Relaxed surfaces of BeNi11Ge4 (I41/amd)

Miller indices refer to the conventional cell with roughly a = 7.1 Å, c = 13.8 Å. A slab's termination, or an adsorbate's site, needn't be the most stable one. Unless it was free, the lattice is the bulk crystal's, which may come from another functional.

A (112) slab (6 Be, 24 Ge and 66 Ni atoms), relaxed in r2SCAN with the first 32 atoms held:
96
Lattice="8.5551 0 0 0 10.0471 0 0 0 24.2539" pbc="T T F"
Ni 5.605 0 11.086
Ge 1.328 0.056 11.086
Ni 3.466 1.256 11.086
Ni 7.744 1.256 11.086
Ni 1.328 2.512 11.086
Ge 5.605 2.455 11.086
Ni 3.559 3.798 11.115
Ni 7.652 3.798 11.056
Ge 1.328 4.967 11.086
Be 5.605 5.024 11.086
Ni 3.466 6.279 11.086
Ni 7.744 6.279 11.086
Be 1.328 7.535 11.086
Ge 5.605 7.592 11.086
Ni 3.374 8.761 11.056
Ni 7.836 8.761 11.115
Ni 6.212 6.249 13.04
Ni 1.935 6.31 13.04
Ge 4.163 0 13.073
Ni 8.426 0 13.132
Ni 4.149 2.512 13.132
Ge 8.441 2.512 13.073
Ni 1.992 3.768 13.119
Ni 6.269 3.768 13.119
Ni 8.389 5.024 13.106
Ni 4.112 7.535 13.106
Ni 1.992 8.791 13.119
Ni 6.269 8.791 13.119
Ni 2.048 1.226 13.198
Ni 6.326 1.286 13.198
Ge 4.097 5.024 13.165
Ge 8.375 7.535 13.165
Ge 0.029 2.581 6.893
Ge 4.288 5.087 6.906
Ge 0.01 7.472 6.906
Ge 4.307 9.978 6.893
Ni 0.017 5.011 7.049
Ni 4.295 7.548 7.049
Ni 6.486 1.247 7.068
Ni 2.208 1.265 7.068
Be 4.366 2.525 7.11
Ni 2.268 3.74 7.082
Ni 6.344 3.767 7.055
Ni 2.143 6.279 7.071
Ni 6.42 6.28 7.071
Ni 2.066 8.792 7.055
Ni 6.545 8.819 7.082
Be 0.088 10.034 7.11
Ni 0.616 1.238 8.981
Ni 4.893 1.274 8.981
Ni 7.068 2.519 9.04
Ni 0.665 3.763 9.045
Ge 7.126 5.033 8.994
Ge 2.848 7.526 8.994
Ni 4.943 8.795 9.045
Ni 2.79 10.04 9.04
Ge 2.78 2.517 9.077
Ni 4.953 3.777 9.083
Ni 2.831 5.025 9.071
Ni 0.718 6.307 9.137
Ni 4.995 6.252 9.137
Ni 7.108 7.534 9.071
Ni 0.675 8.782 9.083
Ge 7.057 10.042 9.077
Be 2.596 0.009 15.15
Be 6.873 2.503 15.15
Ni 0.432 3.742 15.113
Ni 2.642 5.013 15.145
Ge 6.918 5.088 15.133
Ge 2.641 7.471 15.133
Ni 6.92 7.546 15.145
Ni 4.71 8.817 15.113
Ni 0.506 1.26 15.155
Ni 4.784 1.252 15.155
Ge 2.644 2.577 15.168
Ni 4.882 3.738 15.199
Ni 0.519 6.275 15.15
Ni 4.797 6.284 15.15
Ni 0.604 8.821 15.199
Ge 6.921 9.982 15.168
Ni 3.184 1.225 17.044
Ni 7.461 1.286 17.044
Ni 7.444 3.724 17.022
Ni 3.167 8.835 17.022
Ni 1.081 2.54 17.146
Ni 3.275 6.303 17.135
Ni 7.552 6.256 17.135
Ni 5.359 10.019 17.146
Ni 3.282 3.759 17.154
Ni 5.395 5.054 17.173
Ni 1.118 7.504 17.173
Ni 7.559 8.8 17.154
Ge 1.131 5.006 17.297
Ge 5.409 7.552 17.297
Ge 1.073 0.026 17.364
Ge 5.351 2.486 17.364

A (110) slab (6 Be, 24 Ge and 66 Ni atoms), relaxed in r2SCAN with the first 40 atoms held:
96
Lattice="8.5551 0 0 -2.6554 8.1325 0 0 0 29.107" pbc="T T F"
Ni 4.278 0 12.014
Ni 1.456 2.047 12.014
Ge 5.719 1.988 12.014
Be -1.328 4.066 12.014
Ge 2.95 4.066 11.957
Ge 0.18 6.145 12.014
Ni 4.443 6.086 12.014
Ge 0 0 12.07
Ni 7.834 2.112 13.239
Ni -1.935 6.021 13.239
Ni 2.139 0 13.269
Ni 6.416 0 13.269
Ni 3.557 2.112 13.3
Ni 0.811 4.066 13.269
Ni 5.089 4.066 13.269
Ni 2.343 6.021 13.3
Ni 0 0 14.525
Ge 4.278 0 14.469
Ge 1.442 1.988 14.525
Ni 5.734 2.047 14.525
Be 2.95 4.066 14.525
Ni 0.166 6.086 14.525
Ge 4.458 6.145 14.525
Ge -1.328 4.066 14.582
Ni 6.324 0.03 15.812
Ni -0.664 2.033 15.781
Ni 3.614 2.033 15.781
Ni 0.903 4.037 15.751
Ni 4.996 4.096 15.751
Ni -1.992 6.099 15.781
Ni 2.286 6.099 15.781
Ni -0.424 8.103 15.812
Ge 0 0 16.981
Be 4.278 0 17.037
Ni 1.493 2.02 17.037
Ge 5.786 2.079 17.037
Ni -1.328 4.066 17.037
Ge 0.114 6.054 17.037
Ni 4.406 6.113 17.037
Ge 2.95 4.066 17.093
Ge 5.846 2.084 7.127
Ni -1.328 4.066 7.104
Ge 0.054 6.048 7.127
Be 4.278 0 7.249
Ni 6.361 0.035 8.264
Ni 3.744 1.938 8.254
Ni -0.617 1.993 8.329
Ni 5.125 4.032 8.32
Ni 0.775 4.101 8.32
Ni 6.517 6.14 8.329
Ni 2.156 6.195 8.254
Ni -0.462 8.098 8.264
Ge 1.565 2.061 9.244
Ge 4.335 6.072 9.244
Be 0 0 9.388
Ge -1.328 4.066 9.499
Ni 2.95 4.066 9.45
Ge 4.278 0 9.597
Ni 5.796 2.019 9.611
Ni 0.104 6.113 9.611
Ni 2.022 0.067 10.727
Ni 3.877 8.066 10.727
Ni -0.618 2.01 10.769
Ni 3.584 2.047 10.768
Ni 0.747 4.069 10.808
Ni 5.153 4.063 10.808
Ni 2.315 6.086 10.768
Ni 6.518 6.123 10.769
Ni 6.325 0.046 18.279
Ni 3.748 1.898 18.273
Ni 7.907 1.977 18.288
Ni 5.146 4.04 18.286
Ni 0.754 4.093 18.286
Ni -2.007 6.156 18.288
Ni 2.151 6.235 18.273
Ni -0.426 8.086 18.279
Ni 2.95 4.066 19.425
Be 0 0 19.462
Ge 1.541 2.071 19.457
Ge 4.358 6.061 19.457
Ni 5.81 2.038 19.691
Ni 0.089 6.094 19.691
Ge -1.328 4.066 19.836
Ge 4.278 0 19.91
Ni 1.962 0.087 20.715
Ni -0.495 1.892 20.719
Ni 6.395 6.241 20.719
Ni 3.937 8.045 20.715
Ni 3.556 2.085 20.758
Ni 0.884 4 20.762
Ni 5.016 4.133 20.762
Ni 2.343 6.048 20.758
Ge 2.95 4.066 22.006
Ge 0 0 22.076
Ni 1.504 2.044 22.051
Ni 4.395 6.089 22.051
